Relaxed surfaces of Ru2AlNb (Fm-3m)

Miller indices refer to the conventional cell with roughly a = 6.2 Å. A slab's termination, or an adsorbate's site, needn't be the most stable one. Unless it was free, the lattice is the bulk crystal's, which may come from another functional.

A (110) slab (7 Al, 7 Nb and 14 Ru atoms), relaxed in r2SCAN:
28
Lattice="4.3517 0 0 0 6.1542 0 0 0 27.835" pbc="T T F"
Al 0 0 7.306
Nb 0 3.077 7.409
Ru 2.176 1.503 7.519
Ru 2.176 4.651 7.519
Nb 2.176 0 9.542
Ru 0 1.555 9.564
Al 2.176 3.077 9.564
Ru 0 4.599 9.564
Al 0 0 11.747
Nb 0 3.077 11.734
Ru 2.176 1.54 11.752
Ru 2.176 4.614 11.752
Nb 2.176 0 13.917
Ru 0 1.539 13.917
Al 2.176 3.077 13.917
Ru 0 4.616 13.917
Al 0 0 16.088
Ru 2.176 1.54 16.083
Nb 0 3.077 16.101
Ru 2.176 4.614 16.083
Nb 2.176 0 18.293
Ru 0 1.555 18.271
Al 2.176 3.077 18.271
Ru 0 4.599 18.271
Ru 2.176 1.503 20.316
Ru 2.176 4.651 20.316
Nb 0 3.077 20.426
Al 0 0 20.529

A (331) slab (16 Al, 16 Nb and 32 Ru atoms), relaxed in r2SCAN:
64
Lattice="4.3517 0 0 0 18.9684 0 0 0 26.0749" pbc="T T F"
Al 0 18.891 7.541
Ru 0 7.867 7.904
Ru 2.176 17.476 7.939
Nb 0 15.926 8.141
Nb 2.176 6.441 8.251
Ru 0 4.928 8.613
Ru 2.176 14.439 8.596
Al 2.176 3.429 8.725
Al 0 12.947 8.707
Ru 0 2.039 9.19
Ru 2.176 11.513 9.225
Nb 2.176 0.56 9.386
Nb 0 9.984 9.44
Ru 2.176 8.479 9.861
Ru 0 17.928 9.905
Al 2.176 16.476 10.243
Al 0 6.979 10.256
Ru 2.176 5.492 10.598
Ru 0 14.973 10.566
Nb 0 3.964 10.94
Nb 2.176 13.458 10.886
Ru 2.176 2.521 11.299
Ru 0 11.961 11.281
Al 0 0.992 11.606
Al 2.176 10.492 11.605
Ru 0 9 11.949
Ru 2.176 18.484 11.959
Nb 2.176 7.498 12.335
Nb 0 16.988 12.341
Ru 0 6.006 12.696
Ru 2.176 15.47 12.677
Al 0 13.98 13.01
Al 2.176 4.489 13.065
Ru 0 2.999 13.397
Ru 2.176 12.463 13.379
Nb 2.176 1.481 13.733
Nb 0 10.972 13.74
Ru 2.176 9.47 14.126
Ru 0 18.954 14.116
Al 0 7.977 14.47
Al 2.176 17.478 14.469
Ru 2.176 6.508 14.794
Ru 0 15.948 14.776
Nb 2.176 14.506 15.135
Nb 0 5.012 15.189
Ru 2.176 3.497 15.509
Ru 0 12.977 15.477
Al 0 1.993 15.832
Al 2.176 11.49 15.819
Ru 2.176 0.541 16.17
Ru 0 9.99 16.214
Nb 2.176 8.485 16.635
Nb 0 17.91 16.689
Ru 0 6.956 16.85
Ru 2.176 16.43 16.885
Al 2.176 5.523 17.368
Al 0 15.04 17.35
Ru 0 4.03 17.479
Ru 2.176 13.541 17.462
Nb 0 12.028 17.824
Nb 2.176 2.544 17.934
Ru 0 0.994 18.136
Ru 2.176 10.603 18.171
Al 2.176 18.547 18.534

A (111) slab (8 Al, 8 Nb and 16 Ru atoms), relaxed in r2SCAN with the first 14 atoms held:
32
Lattice="4.3517 0 0 0 7.5373 0 0 0 28.9925" pbc="T T F"
Al 0 2.512 11.831
Al 2.176 6.281 11.831
Ru 2.176 1.256 12.72
Ru 0 5.025 12.72
Nb 0 0 13.608
Nb 2.176 3.769 13.608
Ru 0 2.512 14.496
Ru 2.176 6.281 14.496
Al 2.176 1.256 15.385
Al 0 5.025 15.385
Ru 0 0 16.273
Ru 2.176 3.769 16.273
Nb 0 2.512 17.161
Nb 2.176 6.281 17.161
Ru 0 4.994 7.681
Al 2.176 3.73 8.314
Al 0 7.528 8.385
Ru 0 2.51 9.212
Ru 2.176 6.288 9.215
Nb 2.176 1.249 9.945
Nb 0 5.036 10.052
Ru 0 0.007 11.003
Ru 2.176 3.766 10.998
Ru 2.176 1.246 18.071
Ru 0 5.028 18.069
Al 2.176 3.772 18.886
Al 0 0.002 19.044
Ru 0 2.485 19.82
Ru 2.176 6.311 19.789
Nb 2.176 1.201 20.631
Nb 0 5.02 20.648
Ru 2.176 3.709 21.322

A (100) slab (10 Al, 10 Nb and 20 Ru atoms), relaxed in r2SCAN:
40
Lattice="6.1542 0 0 0 6.1542 0 0 0 30.1654" pbc="T T F"
Ru 4.616 1.539 7.658
Ru 4.616 4.616 7.658
Al 3.051 0 8.936
Nb 6.112 0 8.893
Al 0.026 3.077 8.936
Nb 3.119 3.077 8.893
Ru 1.539 1.539 10.439
Ru 1.539 4.616 10.439
Ru 4.616 1.539 10.472
Ru 4.616 4.616 10.472
Al 0.023 0 12.008
Nb 3.077 0 11.996
Nb 0 3.077 11.996
Al 3.054 3.077 12.008
Ru 1.539 1.539 13.545
Ru 4.616 1.539 13.541
Ru 1.539 4.616 13.545
Ru 4.616 4.616 13.541
Al 3.078 0 15.083
Nb 6.148 0 15.083
Nb 3.083 3.077 15.083
Al 6.154 3.077 15.083
Ru 1.539 1.539 16.62
Ru 4.616 1.539 16.624
Ru 1.539 4.616 16.62
Ru 4.616 4.616 16.624
Al 0.023 0 18.157
Nb 3.077 0 18.169
Nb 0 3.077 18.169
Al 3.054 3.077 18.157
Ru 1.539 1.539 19.727
Ru 4.616 1.539 19.693
Ru 1.539 4.616 19.727
Ru 4.616 4.616 19.693
Al 3.051 0 21.229
Al 0.026 3.077 21.229
Nb 6.112 0 21.272
Nb 3.119 3.077 21.272
Ru 4.616 1.539 22.507
Ru 4.616 4.616 22.507

A (211) slab (9 Al, 9 Nb and 18 Ru atoms), relaxed in r2SCAN:
36
Lattice="4.3517 0 0 0 10.6593 0 0 0 24.8297" pbc="T T F"
Al 2.176 3.598 7.461
Nb 2.176 9.027 7.517
Ru 2.176 0.942 7.586
Ru 2.176 6.177 7.592
Al 0 0.037 8.565
Nb 0 5.32 8.557
Ru 0 8.061 8.62
Ru 0 2.685 8.661
Nb 2.176 1.81 9.892
Ru 2.176 4.45 9.949
Al 2.176 7.091 9.912
Ru 2.176 9.76 9.887
Al 0 3.552 11.147
Ru 0 6.214 11.14
Nb 0 8.876 11.146
Ru 0 0.872 11.177
Al 2.176 0 12.415
Ru 2.176 2.656 12.439
Nb 2.176 5.33 12.415
Ru 2.176 8.003 12.39
Nb 0 1.784 13.684
Ru 0 4.445 13.689
Al 0 7.107 13.683
Ru 0 9.787 13.653
Ru 2.176 0.9 14.943
Al 2.176 3.569 14.918
Ru 2.176 6.21 14.881
Nb 2.176 8.849 14.938
Ru 0 2.598 16.21
Ru 0 7.974 16.169
Nb 0 5.339 16.273
Al 0 10.622 16.265
Ru 2.176 4.483 17.238
Ru 2.176 9.718 17.244
Nb 2.176 1.632 17.313
Al 2.176 7.062 17.369

A (210) slab (16 Al, 16 Nb and 32 Ru atoms), relaxed in r2SCAN:
64
Lattice="6.1542 0 0 0 13.7612 0 0 0 25.7889" pbc="T T F"
Al 0 13.643 7.497
Nb 3.077 13.617 7.523
Ru 1.531 11.747 8.219
Ru 4.623 11.747 8.219
Ru 1.572 4.776 8.286
Ru 4.582 4.776 8.286
Al 3.077 2.78 8.746
Nb 0 2.886 8.713
Al 0 9.623 8.662
Nb 3.077 9.588 8.792
Ru 1.552 0.739 9.408
Ru 4.602 0.739 9.408
Ru 1.487 7.621 9.506
Ru 4.667 7.621 9.506
Nb 3.077 5.57 10.107
Al 0 5.526 10.159
Nb 0 12.38 10.164
Al 3.077 12.403 10.185
Ru 1.525 3.424 10.823
Ru 4.629 3.424 10.823
Ru 1.555 10.311 10.824
Ru 4.599 10.311 10.824
Al 0 1.373 11.514
Nb 3.077 1.397 11.505
Al 3.077 8.234 11.504
Nb 0 8.256 11.484
Ru 1.536 6.184 12.224
Ru 4.618 6.184 12.224
Ru 1.54 13.08 12.218
Ru 4.614 13.08 12.218
Nb 0 4.142 12.883
Al 3.077 4.138 12.882
Al 0 10.999 12.906
Nb 3.077 10.996 12.906
Ru 1.537 2.058 13.57
Ru 4.618 2.058 13.57
Ru 1.541 8.953 13.564
Ru 4.613 8.953 13.564
Al 3.077 0.003 14.275
Al 0 6.903 14.285
Nb 3.077 6.881 14.305
Nb 0 13.74 14.284
Ru 1.522 4.826 14.965
Ru 4.632 4.826 14.965
Ru 1.552 11.713 14.966
Ru 4.602 11.713 14.966
Al 0 2.734 15.603
Nb 3.077 2.757 15.625
Al 3.077 9.611 15.63
Nb 0 9.568 15.682
Ru 1.59 7.516 16.283
Ru 4.564 7.516 16.283
Ru 1.525 0.637 16.38
Ru 4.63 0.637 16.38
Nb 0 5.549 16.997
Al 0 12.358 17.042
Al 3.077 5.514 17.127
Nb 3.077 12.251 17.076
Ru 1.505 10.362 17.503
Ru 4.649 10.362 17.503
Ru 1.546 3.39 17.57
Ru 4.608 3.39 17.57
Nb 0 1.52 18.266
Al 3.077 1.495 18.292
